Relaxed point defects in YMg3N3 (P63/mmc)

Each is one defect in a periodic cell, named by the atoms that it adds and removes. Nearby atoms may have rearranged, and its site needn't be the most stable one. Unless it was free, the lattice is the bulk crystal's, which may come from another functional.

One N vacancy (Mg54N53Y18, charge +3), loosely relaxed in r2SCAN:
125
Lattice="10.3904 0 0 5.1952 8.9983 0 0 0 17.6898" pbc="T T T"
Y 3.46 0.004 -0.001
Y 6.933 0.003 0
Y 5.195 2.996 0.005
Y 6.928 6 0.005
Y 10.391 5.994 0
Y 13.853 6.001 0.005
N 1.727 0.998 1.398
N 5.193 0.997 1.404
N 8.659 0.999 1.398
N 3.457 3.995 1.403
N 6.927 3.995 1.403
N 10.388 3.994 1.397
N 5.193 7 1.405
N 8.656 6.997 1.403
N 12.12 6.996 1.404
Mg 3.455 1.998 2.331
Mg 6.931 1.998 2.332
Mg 10.388 1.997 2.339
Mg 5.193 4.997 2.335
Mg 8.66 4.992 2.331
Mg 12.117 4.992 2.332
Mg 6.923 8.001 2.333
Mg 10.389 7.996 2.323
Mg 13.855 8.001 2.332
Mg 5.192 0.993 4.32
Mg 3.456 3.993 4.348
Mg 6.928 3.994 4.347
Mg 5.193 7 4.348
Mg 8.659 6.997 4.324
Mg 12.116 6.997 4.321
Mg 1.724 0.999 4.358
Mg 8.659 0.998 4.361
N 3.459 1.992 4.394
N 6.922 1.993 4.395
N 10.386 1.995 4.41
Mg 10.387 3.991 4.357
N 5.19 4.995 4.412
N 8.656 4.996 4.394
N 12.115 4.996 4.395
N 6.925 7.995 4.397
N 10.386 7.994 4.381
N 13.847 7.994 4.396
Mg 3.499 1.981 6.424
Mg 6.888 1.98 6.425
Mg 5.194 4.998 6.445
Mg 8.653 5.037 6.425
Mg 12.123 5.037 6.425
Mg 6.959 7.974 6.428
Mg 10.388 7.997 6.417
Mg 13.82 7.974 6.426
Mg 10.39 1.998 6.465
N 5.194 1.001 7.431
N 3.463 3.998 7.441
N 6.929 3.998 7.448
N 8.658 6.996 7.431
N 12.122 6.996 7.43
N 1.715 1.009 7.472
N 8.67 1.007 7.471
N 10.387 3.977 7.472
N 5.196 7.001 7.455
Y 1.862 3.076 8.703
Y 8.531 3.071 8.71
Y 5.195 8.861 8.712
Y 10.393 6.015 8.788
Y 8.674 8.989 8.787
Y 12.106 8.988 8.79
Y 5.195 3.001 8.873
Y 3.461 5.994 8.873
Y 6.928 5.994 8.875
N 3.446 2.001 10.236
N 6.948 2.001 10.237
N 8.67 4.982 10.233
N 12.115 4.983 10.239
N 6.918 8.015 10.231
N 13.868 8.016 10.234
N 5.196 5.001 10.26
N 10.392 8 10.262
Mg 5.196 1.006 11.237
Mg 8.659 6.998 11.239
Mg 12.128 6.999 11.237
Mg 2.109 0.784 11.332
Mg 8.286 0.784 11.332
Mg 3.436 3.982 11.26
Mg 6.957 3.983 11.258
Mg 10.392 4.433 11.333
Mg 5.197 7.034 11.259
N 1.749 0.994 13.28
N 5.2 1.001 13.283
N 8.651 0.996 13.279
Mg 10.393 2.002 13.303
N 3.473 4.005 13.304
N 6.924 4.006 13.303
N 10.394 4.018 13.281
Mg 5.197 5 13.297
N 5.199 6.993 13.304
N 8.665 7.003 13.284
N 12.125 7.003 13.283
Mg 10.394 8.001 13.3
Mg 3.487 2.026 13.428
Mg 6.909 2.026 13.43
Mg 8.628 5.007 13.432
Mg 12.157 5.007 13.429
Mg 6.918 7.969 13.431
Mg 13.868 7.97 13.43
Mg 1.72 1.009 15.366
Mg 5.197 0.973 15.364
Mg 8.675 1.01 15.365
Mg 3.49 4.015 15.372
Mg 6.903 4.016 15.371
Mg 10.392 3.985 15.367
Mg 5.198 6.97 15.372
Mg 8.686 7.015 15.366
Mg 12.099 7.014 15.365
N 3.466 1.999 16.246
N 6.929 1.999 16.247
N 8.662 5.002 16.247
N 12.123 5.002 16.248
N 6.931 8 16.247
N 13.854 8.001 16.246
N 10.393 2.001 16.26
N 5.198 5 16.305
N 10.393 8.001 16.294
Y 10.389 0.001 17.686
Y 1.731 2.998 17.685
Y 8.66 2.997 17.686

One N vacancy (Mg54N53Y18, charge -1), loosely relaxed in r2SCAN:
125
Lattice="10.3904 0 0 5.1952 8.9983 0 0 0 17.6898" pbc="T T T"
Y 5.199 2.997 -0.001
Y 6.93 6.002 0.002
Y 13.855 6.003 -0.001
N 1.74 0.985 1.313
N 8.653 0.994 1.316
N 10.384 4.016 1.314
N 5.196 1.002 1.42
N 3.461 3.997 1.412
N 6.927 3.997 1.417
N 5.194 7.001 1.418
N 8.653 6.996 1.416
N 12.125 6.998 1.418
Mg 10.392 2 2.17
Mg 8.681 4.971 2.349
Mg 12.099 4.97 2.35
Mg 6.915 8.03 2.348
Mg 3.429 1.995 2.351
Mg 6.958 1.996 2.351
Mg 5.193 4.997 2.355
Mg 10.39 7.997 2.361
Mg 13.867 8.027 2.35
Mg 5.196 1.004 4.422
Mg 1.622 1.067 4.424
Mg 8.769 1.065 4.425
N 3.426 1.991 4.423
N 6.965 1.991 4.423
Mg 10.393 3.869 4.423
Mg 3.458 3.997 4.422
Mg 6.935 3.999 4.422
N 5.195 4.998 4.423
N 8.691 4.967 4.424
N 12.095 4.969 4.423
Mg 5.199 7.006 4.423
Mg 8.648 6.992 4.423
Mg 12.13 6.995 4.423
N 6.916 8.042 4.423
N 10.388 7.994 4.424
N 13.867 8.037 4.423
Mg 3.429 1.995 6.494
Mg 6.958 1.995 6.495
Mg 5.193 4.997 6.491
Mg 8.681 4.972 6.499
Mg 12.099 4.97 6.496
Mg 6.915 8.029 6.498
Mg 10.391 7.997 6.487
Mg 13.866 8.026 6.496
Mg 10.392 2.002 6.678
N 5.196 1.004 7.426
N 3.461 3.997 7.433
N 6.927 3.996 7.429
N 5.193 7.001 7.428
N 8.653 6.996 7.432
N 12.127 6.997 7.428
N 1.74 0.985 7.532
N 8.654 0.994 7.531
N 10.384 4.018 7.532
Y 5.198 2.999 8.848
Y 3.464 6.001 8.847
Y 6.93 6 8.843
Y 0.002 0 8.903
Y 1.733 3 8.901
Y 8.659 2.999 8.902
Y 10.392 6.003 8.863
Y 8.664 8.995 8.86
Y 12.119 8.995 8.856
N 3.474 2 10.281
N 6.913 2 10.283
N 10.392 1.999 10.307
N 5.198 4.998 10.257
N 8.653 5.007 10.294
N 12.129 5.004 10.285
N 6.934 7.982 10.296
N 10.39 7.995 10.288
N 13.849 7.981 10.286
Mg 1.744 0.99 11.22
Mg 5.196 0.998 11.215
Mg 8.648 0.991 11.217
Mg 3.473 4.003 11.213
Mg 6.92 4.004 11.214
Mg 10.391 4.011 11.223
Mg 5.198 6.988 11.214
Mg 8.659 6.997 11.22
Mg 12.124 6.998 11.217
N 1.739 0.996 13.267
N 5.198 0.998 13.267
N 8.657 0.996 13.267
Mg 3.469 1.999 13.267
Mg 6.924 2 13.267
Mg 10.392 1.996 13.268
N 3.47 3.999 13.267
N 6.925 4 13.267
N 10.394 4.001 13.268
Mg 5.197 4.996 13.267
Mg 8.657 4.998 13.268
Mg 12.128 4.998 13.268
N 5.198 6.991 13.268
N 8.663 6.997 13.269
N 12.126 6.997 13.268
Mg 6.929 7.99 13.268
Mg 10.392 7.995 13.268
Mg 13.857 7.99 13.268
Mg 1.744 0.991 15.314
Mg 5.196 0.997 15.318
Mg 8.648 0.991 15.317
Mg 3.473 4.002 15.321
Mg 6.92 4.004 15.321
Mg 10.391 4.011 15.314
Mg 5.198 6.987 15.321
Mg 8.658 6.997 15.318
Mg 12.123 6.998 15.318
N 10.392 1.998 16.229
N 8.652 5.006 16.242
N 6.932 7.984 16.24
N 10.39 7.995 16.248
N 13.849 7.981 16.247
N 3.475 2 16.253
N 6.913 1.999 16.251
N 5.197 4.997 16.279
N 12.13 5.004 16.251
Y 1.734 2.999 17.633
Y 8.657 2.999 17.633
Y 5.195 8.997 17.633
Y 10.391 6.003 17.672
Y 8.664 8.994 17.676
Y 12.121 8.996 17.679

One N vacancy (Mg54N53Y18, charge +2, atomic moments summing to 0.4 μB), loosely relaxed in r2SCAN:
125
Lattice="10.3904 0 0 5.1952 8.9983 0 0 0 17.6898" pbc="T T T"
Y 10.392 6.006 0.006
Y 8.667 8.994 0.006
Y 12.114 8.992 0.007
N 5.194 1 1.427
N 3.464 3.997 1.413
N 6.923 3.997 1.411
N 5.193 6.994 1.412
N 8.653 6.994 1.427
N 12.123 6.994 1.427
N 1.722 1.001 1.478
N 8.664 1.001 1.476
N 10.388 3.987 1.48
Mg 10.388 1.995 2.168
Mg 3.47 2.017 2.349
Mg 6.917 2.018 2.349
Mg 8.634 4.994 2.347
Mg 12.144 4.993 2.349
Mg 6.912 7.978 2.348
Mg 13.866 7.978 2.349
Mg 5.194 4.996 2.352
Mg 10.388 7.995 2.363
Mg 1.86 0.921 4.428
Mg 8.526 0.921 4.43
Mg 5.193 0.991 4.422
N 3.466 2.021 4.424
N 6.918 2.022 4.424
Mg 3.483 4.008 4.423
Mg 6.905 4.009 4.422
Mg 10.388 4.146 4.419
N 5.193 4.996 4.423
N 8.632 4.986 4.422
N 12.144 4.986 4.423
Mg 5.194 6.972 4.422
Mg 8.658 6.995 4.422
Mg 12.117 6.996 4.423
N 6.906 7.978 4.423
N 10.386 7.992 4.422
N 13.87 7.977 4.423
Mg 3.472 2.019 6.498
Mg 6.914 2.02 6.498
Mg 5.193 4.996 6.493
Mg 8.635 4.994 6.497
Mg 12.143 4.993 6.497
Mg 6.912 7.976 6.498
Mg 10.388 7.995 6.482
Mg 13.866 7.974 6.498
Mg 10.389 1.998 6.679
N 1.722 1.001 7.366
N 5.193 1 7.42
N 8.664 1.001 7.366
N 3.464 3.998 7.436
N 6.923 3.998 7.434
N 10.388 3.988 7.368
N 5.194 6.993 7.434
N 8.653 6.993 7.418
N 12.123 6.993 7.419
Y 10.391 6.007 8.84
Y 8.668 8.992 8.84
Y 12.114 8.992 8.838
Y 1.753 3.011 8.888
Y 5.198 3.003 8.851
Y 8.634 3.012 8.888
Y 3.468 5.998 8.851
Y 6.923 5.996 8.851
Y 5.195 8.968 8.888
N 3.462 1.999 10.241
N 6.935 1.998 10.244
N 10.393 2 10.237
N 8.664 4.997 10.243
N 12.122 4.997 10.242
N 6.929 8.004 10.243
N 10.394 7.999 10.229
N 13.857 8.005 10.244
N 5.197 4.999 10.259
Mg 1.738 0.998 11.213
Mg 5.198 0.999 11.208
Mg 8.657 0.998 11.215
Mg 3.474 4.004 11.217
Mg 6.92 4.004 11.217
Mg 10.393 4.004 11.213
Mg 5.198 6.99 11.217
Mg 8.662 7 11.208
Mg 12.124 7 11.208
N 1.738 1.001 13.267
N 5.202 1.001 13.267
N 8.665 1.002 13.269
Mg 3.468 2 13.267
Mg 6.932 2.001 13.268
Mg 10.396 2 13.268
N 3.47 4.001 13.268
N 6.933 4.002 13.267
N 10.396 4.001 13.267
Mg 5.2 4.999 13.267
Mg 8.664 4.999 13.267
Mg 12.127 4.999 13.267
N 5.201 7 13.267
N 8.665 7.001 13.267
N 12.128 7.001 13.268
Mg 6.932 7.999 13.268
Mg 10.396 7.999 13.268
Mg 13.86 8 13.269
Mg 1.739 0.998 15.321
Mg 5.198 0.999 15.327
Mg 8.657 0.998 15.323
Mg 3.474 4.004 15.319
Mg 6.921 4.004 15.318
Mg 10.392 4.004 15.321
Mg 5.198 6.989 15.318
Mg 8.662 6.999 15.327
Mg 12.124 7 15.328
N 3.462 1.999 16.292
N 6.933 2 16.292
N 10.394 2.001 16.298
N 5.198 4.999 16.275
N 8.665 4.997 16.293
N 12.121 4.997 16.292
N 6.929 8.003 16.292
N 10.393 7.999 16.306
N 13.858 8.003 16.292
Y 1.757 3.012 17.648
Y 8.634 3.011 17.647
Y 5.195 8.969 17.647
Y 5.194 3.004 17.685
Y 3.468 5.994 17.685
Y 6.922 5.995 17.684

One Y vacancy (Mg54N54Y17, charge -3), loosely relaxed in r2SCAN:
125
Lattice="10.3904 0 0 5.1952 8.9983 0 0 0 17.6898" pbc="T T T"
Y 1.687 2.92 -0.001
Y 10.39 6.002 0.011
N 5.193 1.016 1.388
N 3.477 3.991 1.388
N 6.909 3.99 1.392
N 10.388 3.982 1.42
N 8.64 7.007 1.419
N 12.133 7.006 1.415
N 1.849 1.068 1.565
N 8.537 1.069 1.56
N 5.193 6.861 1.559
Mg 10.388 1.861 2.247
Mg 6.805 8.067 2.249
Mg 3.512 2.029 2.345
Mg 6.874 2.028 2.344
Mg 5.193 4.941 2.344
Mg 8.611 4.973 2.306
Mg 12.166 4.972 2.304
Mg 10.388 8.051 2.305
Mg 13.967 8.065 2.25
Mg 1.751 1.012 4.233
Mg 8.634 1.012 4.239
Mg 5.192 6.973 4.24
Mg 10.387 3.972 4.257
Mg 8.632 7.011 4.259
Mg 12.141 7.011 4.262
Mg 5.192 0.994 4.436
N 3.478 2.01 4.431
N 6.904 2.009 4.43
N 10.386 1.979 4.375
Mg 3.455 4.002 4.434
Mg 6.929 4.002 4.429
N 5.191 4.976 4.43
N 8.66 5.001 4.384
N 12.111 5.001 4.383
N 6.906 8.006 4.377
N 10.386 7.99 4.383
N 13.864 8.005 4.377
Mg 10.389 1.986 6.426
Mg 8.688 5.016 6.446
Mg 12.087 5.017 6.446
Mg 6.913 8.007 6.427
Mg 10.388 7.961 6.446
Mg 13.863 8.005 6.426
Mg 3.437 1.986 6.467
Mg 6.948 1.987 6.466
Mg 5.194 5.024 6.466
N 1.728 0.999 7.45
N 5.193 0.989 7.418
N 8.656 0.998 7.447
N 3.452 4.004 7.416
N 6.933 4.003 7.419
N 10.388 4.008 7.446
N 5.192 6.999 7.447
N 8.664 6.993 7.445
N 12.112 6.993 7.444
Y 3.459 0 8.844
Y 10.389 0 8.844
Y 5.192 3.002 8.819
Y 8.662 2.996 8.843
Y 12.121 2.999 8.845
Y 6.924 6.006 8.843
Y 13.854 6.004 8.844
Y 12.127 8.997 8.844
Y 10.391 6.001 8.869
N 3.473 2.007 10.242
N 6.921 2.008 10.239
N 10.393 2.002 10.24
N 5.198 4.995 10.241
N 6.929 8.003 10.24
N 13.857 8.003 10.239
N 8.652 4.997 10.268
N 12.133 4.998 10.272
N 10.392 8.013 10.271
Mg 5.198 1.041 11.241
Mg 3.499 3.985 11.239
Mg 6.897 3.984 11.241
Mg 10.391 3.976 11.221
Mg 8.637 7.014 11.22
Mg 12.147 7.016 11.22
Mg 1.721 0.996 11.26
Mg 8.671 0.996 11.26
Mg 5.196 7.016 11.261
N 1.721 0.997 13.309
N 5.199 1.013 13.304
N 8.679 0.996 13.311
N 3.473 4.002 13.303
N 6.925 4.002 13.303
N 10.394 4.026 13.258
Mg 8.657 5.001 13.257
Mg 12.129 5.001 13.253
N 5.199 7.023 13.311
N 8.681 6.994 13.257
N 12.106 6.994 13.257
Mg 10.393 8.009 13.252
Mg 3.444 1.992 13.424
Mg 6.953 1.991 13.427
Mg 10.393 2.029 13.447
Mg 5.198 5.03 13.429
Mg 6.951 7.99 13.448
Mg 13.834 7.99 13.453
Mg 10.392 4.061 15.343
Mg 8.711 6.974 15.343
Mg 12.074 6.973 15.342
Mg 1.62 0.937 15.436
Mg 5.197 0.949 15.382
Mg 8.779 0.936 15.439
Mg 3.417 4.03 15.381
Mg 6.975 4.029 15.381
Mg 5.197 7.138 15.441
N 10.393 2.141 16.129
N 7.048 7.932 16.128
N 13.736 7.933 16.123
N 3.452 1.997 16.268
N 6.943 1.996 16.264
N 5.197 5.017 16.264
N 8.676 5.013 16.296
N 12.108 5.012 16.301
N 10.393 7.984 16.301
Y 3.372 0.004 17.687
Y 7.019 0.007 17.687
Y 8.703 2.919 17.687
Y 5.194 2.998 17.675
Y 3.514 6.079 17.687
Y 6.877 6.08 17.687

One Y vacancy (Mg54N54Y17, charge -2, atomic moments summing to 0.7 μB), loosely relaxed in r2SCAN:
125
Lattice="10.3904 0 0 5.1952 8.9983 0 0 0 17.6898" pbc="T T T"
Y 3.381 0.005 -0.002
Y 10.388 5.999 0.02
Y 6.88 6.074 -0.001
N 5.194 1.012 1.383
N 3.472 3.992 1.384
N 6.91 3.989 1.388
N 10.387 3.981 1.421
N 8.641 7.007 1.42
N 12.134 7.007 1.416
N 1.852 1.069 1.573
N 8.536 1.067 1.564
N 5.192 6.858 1.562
Mg 10.389 1.875 2.259
Mg 3.524 2.036 2.349
Mg 6.865 2.035 2.35
Mg 5.193 4.931 2.35
Mg 8.61 4.972 2.317
Mg 12.165 4.975 2.316
Mg 10.39 8.049 2.317
Mg 6.815 8.061 2.257
Mg 13.96 8.059 2.26
Mg 1.747 1.01 4.247
Mg 8.634 1.009 4.257
Mg 10.384 3.975 4.276
Mg 5.19 6.973 4.255
Mg 8.634 7.006 4.276
Mg 12.138 7.008 4.283
N 3.48 2.01 4.43
N 6.902 2.007 4.43
N 10.386 1.981 4.381
N 5.189 4.974 4.43
N 8.657 4.998 4.392
N 12.109 5.001 4.392
N 6.908 8.005 4.38
N 10.385 7.988 4.392
N 13.863 8.005 4.382
Mg 5.191 0.986 4.458
Mg 3.449 4.004 4.456
Mg 6.927 4 4.455
Mg 10.389 1.983 6.437
Mg 6.911 8.006 6.437
Mg 13.864 8.006 6.438
Mg 3.434 1.984 6.476
Mg 6.95 1.984 6.475
Mg 5.193 5.028 6.475
Mg 8.687 5.017 6.459
Mg 12.084 5.017 6.459
Mg 10.386 7.958 6.46
N 1.729 0.999 7.449
N 5.192 0.99 7.413
N 8.656 0.999 7.449
N 3.453 4.003 7.412
N 6.931 4.002 7.415
N 10.387 4.006 7.448
N 5.192 6.998 7.448
N 8.662 6.994 7.449
N 12.112 6.994 7.446
Y 0.001 0.001 8.844
Y 3.458 0 8.846
Y 5.194 3.003 8.822
Y 8.662 2.997 8.845
Y 12.12 2.998 8.845
Y 6.924 6.006 8.845
Y 13.853 6.004 8.843
Y 12.126 8.996 8.844
Y 10.392 6.001 8.867
N 3.472 2.007 10.24
N 6.924 2.006 10.238
N 10.393 2.003 10.24
N 5.198 4.997 10.239
N 6.929 8.003 10.241
N 13.857 8.003 10.239
N 8.655 5 10.274
N 12.132 4.999 10.276
N 10.393 8.011 10.277
Mg 5.199 1.043 11.227
Mg 3.501 3.984 11.227
Mg 6.897 3.985 11.227
Mg 10.392 3.973 11.213
Mg 8.635 7.018 11.214
Mg 12.151 7.018 11.212
Mg 1.721 0.996 11.251
Mg 8.674 0.995 11.251
Mg 5.196 7.018 11.252
Mg 8.658 5.002 13.233
Mg 12.135 4.998 13.23
Mg 10.394 8.016 13.23
N 1.722 0.997 13.306
N 5.2 1.015 13.294
N 8.677 0.997 13.307
N 3.475 4.002 13.294
N 6.928 4.003 13.293
N 10.396 4.028 13.256
N 5.199 7.022 13.307
N 8.683 6.995 13.258
N 12.105 6.993 13.256
Mg 3.447 1.994 13.402
Mg 6.952 1.995 13.41
Mg 10.395 2.028 13.432
Mg 5.2 5.028 13.41
Mg 6.951 7.993 13.43
Mg 13.837 7.992 13.439
Mg 10.392 4.069 15.336
Mg 8.719 6.967 15.337
Mg 12.062 6.966 15.336
Mg 1.627 0.944 15.427
Mg 8.769 0.941 15.428
Mg 5.195 0.952 15.368
Mg 3.42 4.027 15.368
Mg 6.976 4.031 15.367
Mg 5.196 7.127 15.428
N 10.393 2.142 16.125
N 7.049 7.935 16.122
N 13.733 7.932 16.113
N 3.454 1.996 16.268
N 6.943 1.996 16.263
N 5.198 5.019 16.262
N 8.677 5.013 16.299
N 12.112 5.01 16.302
N 10.391 7.99 16.303
Y 7.01 0.003 17.685
Y 1.691 2.929 17.684
Y 8.701 2.925 17.684
Y 5.199 3.004 17.666
Y 3.507 6.071 17.688

One Mg vacancy (Mg53N54Y18, charge -1, atomic moments summing to 0.7 μB), loosely relaxed in r2SCAN:
125
Lattice="10.3904 0 0 5.1952 8.9983 0 0 0 17.6898" pbc="T T T"
Y 10.392 0.071 0.203
Y 8.721 2.968 0.201
Y 12.055 2.962 0.195
N 1.871 0.902 1.444
N 5.188 0.996 1.381
N 3.456 3.994 1.431
N 6.912 3.999 1.426
N 10.379 4.169 1.44
N 5.188 6.984 1.423
N 8.658 6.997 1.365
N 12.115 6.995 1.377
N 8.509 0.911 1.454
Mg 3.542 1.963 2.325
Mg 6.825 1.975 2.32
Mg 5.183 4.991 2.316
Mg 8.62 5.101 2.324
Mg 12.131 5.088 2.326
Mg 6.996 7.909 2.323
Mg 13.781 7.917 2.32
Mg 10.387 7.997 2.36
Mg 1.642 0.989 4.027
Mg 8.766 1.048 3.965
Mg 10.348 3.941 4.038
Mg 6.928 4.003 4.35
Mg 5.195 6.993 4.349
N 3.414 1.978 4.387
N 6.975 1.989 4.379
Mg 3.438 3.987 4.351
N 5.175 4.983 4.384
N 8.658 4.996 4.38
N 12.084 4.976 4.387
N 6.92 7.999 4.379
N 10.392 8.001 4.43
N 13.866 8.037 4.376
Mg 5.198 1.001 4.495
Mg 8.657 7 4.488
Mg 12.125 7.003 4.493
N 10.42 2.028 4.602
Mg 7.027 1.984 6.446
Mg 8.712 4.936 6.444
Mg 5.188 4.994 6.438
Mg 6.896 8.078 6.442
Mg 13.889 8.092 6.442
Mg 3.37 1.98 6.456
Mg 12.059 4.933 6.454
Mg 10.389 7.998 6.496
Mg 10.404 2.01 6.588
N 5.196 1 7.38
N 3.445 3.989 7.414
N 6.938 3.99 7.412
N 5.193 7.013 7.412
N 8.659 7 7.394
N 12.122 7.002 7.385
N 1.725 1.002 7.522
N 8.672 1.008 7.509
N 10.389 3.995 7.524
Y 3.461 0.001 8.845
Y 6.931 0.004 8.843
Y 5.199 2.995 8.799
Y 6.932 6.004 8.798
Y 10.389 5.998 8.846
Y 13.852 6.005 8.798
Y 1.743 3.008 8.898
Y 8.652 3.009 8.892
Y 5.199 8.99 8.89
N 5.198 5.003 10.207
N 10.396 8.004 10.25
N 3.478 2.002 10.265
N 6.921 2.002 10.262
N 10.394 2.004 10.32
N 8.656 5.012 10.264
N 12.13 5.014 10.265
N 6.936 7.994 10.263
N 13.851 7.995 10.261
Mg 1.752 0.992 11.233
Mg 5.199 1.012 11.213
Mg 8.644 0.993 11.232
Mg 3.501 4.023 11.226
Mg 6.896 4.023 11.225
Mg 10.392 4.025 11.233
Mg 5.198 6.963 11.225
Mg 8.653 6.997 11.214
Mg 12.133 6.999 11.214
Mg 10.394 2.005 13.224
N 1.732 1.008 13.301
N 5.2 1.008 13.267
N 8.667 1.008 13.3
Mg 3.465 2.004 13.305
Mg 6.932 2.004 13.305
N 3.468 4.005 13.29
N 6.931 4.005 13.29
N 10.395 4.001 13.3
Mg 8.663 5.003 13.308
Mg 12.125 5.003 13.305
N 5.2 7.004 13.29
N 8.662 7.004 13.266
N 12.129 7.004 13.267
Mg 6.93 8.005 13.308
Mg 10.394 8.004 13.29
Mg 13.858 8.005 13.306
Mg 5.199 5.004 13.42
Mg 5.197 0.997 15.327
Mg 8.663 7.003 15.326
Mg 12.119 7.004 15.327
Mg 1.7 1.02 15.385
Mg 8.69 1.02 15.386
Mg 3.402 3.964 15.365
Mg 6.99 3.962 15.366
Mg 10.391 3.965 15.384
Mg 5.194 7.075 15.366
N 10.391 8.001 16.22
N 3.462 2.002 16.28
N 6.928 2.002 16.284
N 5.195 5 16.251
N 8.659 4.999 16.276
N 12.122 4.998 16.279
N 6.926 8 16.277
N 13.855 8 16.283
N 10.389 2 16.399
Y 5.189 2.994 17.642
Y 6.925 5.997 17.637
Y 13.846 5.996 17.641
Y 10.385 6.001 17.668
Y 8.657 8.993 17.669
Y 12.116 8.995 17.669

One interstitial N atom (Mg54N55Y18, charge +1, atomic moments summing to 1.5 μB), loosely relaxed in r2SCAN:
127
Lattice="10.3904 0 0 5.1952 8.9983 0 0 0 17.6898" pbc="T T T"
Y 3.463 5.996 0.007
Y 6.93 5.996 0.009
Y 5.197 8.994 0.007
Y 8.661 8.99 -0.002
Y 12.118 8.991 0
N 1.731 0.998 1.403
N 5.193 0.999 1.408
N 8.657 0.998 1.403
N 3.459 3.997 1.407
N 6.927 3.997 1.409
N 10.388 3.999 1.401
N 5.193 6.998 1.415
N 8.653 6.995 1.406
N 12.123 6.994 1.405
Mg 3.457 2.005 2.342
Mg 6.93 2.005 2.341
Mg 10.391 2.01 2.349
Mg 5.193 4.996 2.348
Mg 10.388 7.991 2.333
Mg 13.851 8.006 2.348
Mg 8.662 4.997 2.351
Mg 12.116 4.997 2.35
Mg 6.927 8.007 2.35
Mg 5.194 1.006 4.347
Mg 1.729 1.017 4.39
Mg 8.659 1.017 4.384
N 3.464 2.009 4.398
N 6.922 2.009 4.398
N 10.388 2.014 4.406
Mg 3.463 4.012 4.396
Mg 6.925 4.011 4.394
Mg 10.389 4.015 4.42
N 5.193 5.015 4.409
N 8.654 5.015 4.402
N 12.122 5.016 4.401
Mg 5.194 7.016 4.369
Mg 8.654 7.017 4.381
Mg 12.123 7.018 4.378
N 6.922 8.015 4.409
N 10.387 8.007 4.389
N 13.853 8.015 4.407
Mg 3.494 1.993 6.44
Mg 6.899 1.994 6.441
Mg 8.654 5.048 6.443
Mg 12.125 5.051 6.44
Mg 10.389 8.015 6.437
Mg 10.39 2.005 6.459
Mg 5.197 5.031 6.457
Mg 6.924 8.014 6.461
Mg 13.854 8.017 6.459
N 1.727 1.022 7.433
N 5.195 1.008 7.415
N 8.663 1.023 7.439
N 3.484 4.023 7.401
N 6.91 4.019 7.406
N 10.39 4.022 7.395
N 8.656 7.016 7.409
N 12.123 7.017 7.406
N 5.192 7.037 7.452
Y 1.829 3.082 8.712
Y 8.567 3.078 8.726
Y 3.474 0.007 8.804
Y 6.919 0.004 8.805
Y 5.197 3.013 8.842
Y 10.394 6.032 8.791
Y 5.195 8.972 8.83
Y 6.921 6.028 8.858
Y 13.861 6.029 8.854
N 10.414 2.324 10.028
N 3.457 2 10.235
N 6.939 1.999 10.237
N 8.656 5.018 10.224
N 12.129 5.021 10.224
N 6.959 7.987 10.227
N 13.822 7.981 10.231
N 5.197 5.001 10.257
N 10.393 8.01 10.252
N 10.374 1.43 10.97
Mg 5.195 1.025 11.217
Mg 3.444 3.988 11.223
Mg 6.947 3.987 11.223
Mg 10.398 4.218 11.208
Mg 5.193 7.028 11.238
Mg 8.664 6.987 11.213
Mg 12.124 6.981 11.213
Mg 1.998 0.825 11.318
Mg 8.382 0.811 11.324
Mg 10.387 1.912 13.154
N 10.394 3.95 13.231
N 1.786 0.964 13.329
N 5.197 1 13.277
N 8.605 0.961 13.333
N 3.471 4.005 13.285
N 6.927 4.005 13.284
Mg 5.198 5 13.258
Mg 8.664 4.978 13.323
Mg 12.122 4.976 13.328
N 5.199 6.997 13.296
N 8.676 6.979 13.274
N 12.113 6.976 13.276
Mg 10.395 7.998 13.257
Mg 3.483 2.017 13.396
Mg 6.909 2.018 13.398
Mg 6.938 7.959 13.406
Mg 13.848 7.957 13.413
Mg 10.391 3.935 15.313
Mg 6.919 4.022 15.35
Mg 8.69 6.986 15.344
Mg 12.093 6.984 15.345
Mg 1.716 1.005 15.36
Mg 5.195 0.969 15.35
Mg 8.674 1.004 15.361
Mg 3.476 4.021 15.351
Mg 5.199 6.973 15.364
N 3.469 2 16.268
N 6.925 2 16.267
N 10.391 1.989 16.31
N 5.198 5 16.295
N 8.667 4.99 16.26
N 12.117 4.989 16.261
N 6.934 7.987 16.266
N 10.393 7.99 16.287
N 13.851 7.987 16.266
Y 1.733 3.001 17.686
Y 5.196 2.999 17.685
Y 8.657 3.003 17.688
Y 10.388 5.983 17.683
